Relaxed structures: P-4m2 InGaP2(112) [zincblende (110)] on Fd-3m Ge(110)

1 cell of InGaP2(112) on 2 of Ge(110), with [1-10] along [001]; the film is strained by +0.4% and −0.2% in the plane and +0.0% along its normal. The learned potential PET-MAD placed the film on the substrate, for up to three pairs of terminations. DFT then relaxed up to 6 Å on each side of the interface, with the rest of the substrate held and the rest of the film rigid, and the same atoms of each slab alone.

The interface (11 Ga, 44 Ge, 4 H, 11 In and 22 P atoms), relaxed in r2SCAN+rVV10:
92
Lattice="0 5.658 0 -8.0016 0 0 0 0 57.6" pbc="T T F"
H -7.991 1.942 7.041
H -3.99 1.942 7.041
H -6 5.136 7.037
H -1.999 5.136 7.037
Ge -7.998 2.852 8.283
Ge -3.997 2.852 8.283
Ge -5.997 4.229 8.282
Ge -1.997 4.229 8.282
Ge -5.998 0.001 10.254
Ge -1.997 0.001 10.254
Ge -7.998 1.418 10.254
Ge -3.997 1.418 10.254
Ge -8 2.829 12.256
Ge -3.999 2.829 12.256
Ge -5.999 4.246 12.256
Ge -1.998 4.246 12.256
Ge -6.001 0 14.257
Ge -2 0 14.257
Ge -4.001 1.415 14.257
Ge 0 1.415 14.257
Ge -4.001 2.829 16.257
Ge 0 2.829 16.257
Ge -6.001 4.244 16.257
Ge -2 4.244 16.257
Ge -6.001 0 18.258
Ge -2 0 18.258
Ge -4.001 1.415 18.258
Ge 0 1.415 18.258
Ge -4.001 2.829 20.258
Ge 0 2.829 20.258
Ge -6.001 4.244 20.258
Ge -2 4.244 20.258
Ge -6.001 0 22.258
Ge -2 0 22.258
Ge -4.001 1.415 22.258
Ge 0 1.415 22.258
Ge -4.002 2.838 24.247
Ge -0.001 2.817 24.252
Ge -6.008 4.24 24.263
Ge -1.995 4.244 24.274
Ge -4.008 1.417 26.23
Ge -2.014 0.01 26.283
Ge -7.997 1.414 26.255
Ge -5.991 5.648 26.272
Ge -0.008 2.834 28.238
Ge -5.955 4.173 28.248
Ge -2.048 4.173 28.245
Ge -3.991 2.689 28.302
Ga -3.959 1.175 30.248
In -0.055 1.194 30.231
P -5.92 5.473 30.213
P -2.092 5.336 30.3
P -3.936 2.539 32.195
In -6.037 3.943 32.242
Ga -2.02 3.933 32.257
P -0.118 2.519 32.377
P -1.965 5.362 34.172
In -4.054 1.118 34.276
Ga -0.049 1.111 34.282
P -6.138 5.354 34.345
P -7.985 2.529 36.191
In -2.067 3.949 36.279
Ga -6.075 3.953 36.272
P -4.16 2.538 36.359
P -6.011 5.358 38.195
Ga -4.101 1.124 38.276
In -0.093 1.12 38.283
P -2.186 5.367 38.363
P -4.037 2.529 40.2
In -6.12 3.949 40.288
Ga -2.127 3.953 40.28
P -0.212 2.538 40.368
P -2.062 5.358 42.204
In -4.146 1.12 42.292
Ga -0.152 1.124 42.285
P -6.239 5.367 42.372
P -0.088 2.529 44.209
In -2.172 3.949 44.297
Ga -6.18 3.953 44.289
P -4.265 2.538 44.377
P -6.109 5.319 46.238
Ga -4.207 1.105 46.268
In -0.177 1.104 46.27
P -2.279 5.356 46.391
P -4.13 2.544 48.189
Ga -2.216 3.944 48.337
P -0.308 2.528 48.371
In -6.222 3.952 48.411
In -4.189 0.748 49.914
Ga -0.27 0.719 49.852
P -2.121 5.097 50.427
P -6.342 5.319 50.582

The strained slab of P-4m2 InGaP2(112) [zincblende (110)] alone (11 Ga, 11 In and 22 P atoms), relaxed in r2SCAN+rVV10:
44
Lattice="0 5.658 0 -8.0016 0 0 0 0 33.6" pbc="T T F"
P -5.896 5.308 6.495
P -2.14 5.077 6.652
In -0.06 0.717 7.152
Ga -3.978 0.707 7.254
P -3.933 2.524 8.72
In -6.028 3.942 8.658
Ga -2.02 3.939 8.741
P -0.116 2.525 8.883
P -1.96 5.341 10.697
In -4.065 1.085 10.816
Ga -0.037 1.093 10.808
P -6.141 5.305 10.835
P -7.982 2.514 12.709
Ga -6.072 3.938 12.789
In -2.064 3.934 12.797
P -4.157 2.524 12.877
P -6.007 5.343 14.713
Ga -4.097 1.109 14.794
In -0.09 1.105 14.801
P -2.183 5.353 14.881
P -4.033 2.514 16.718
In -6.117 3.934 16.806
Ga -2.123 3.938 16.798
P -0.208 2.524 16.886
P -2.059 5.343 18.722
In -4.143 1.105 18.81
Ga -0.149 1.109 18.803
P -6.236 5.353 18.89
P -0.085 2.514 20.726
Ga -6.176 3.938 20.807
In -2.168 3.934 20.814
P -4.261 2.524 20.895
Ga -4.204 1.09 22.785
In -0.174 1.089 22.787
P -6.105 5.304 22.756
P -2.275 5.341 22.909
P -4.127 2.529 24.706
P -0.304 2.513 24.889
In -6.218 3.937 24.929
Ga -2.212 3.929 24.855
In -4.185 0.733 26.432
Ga -0.267 0.704 26.37
P -2.118 5.082 26.945
P -6.338 5.304 27.099
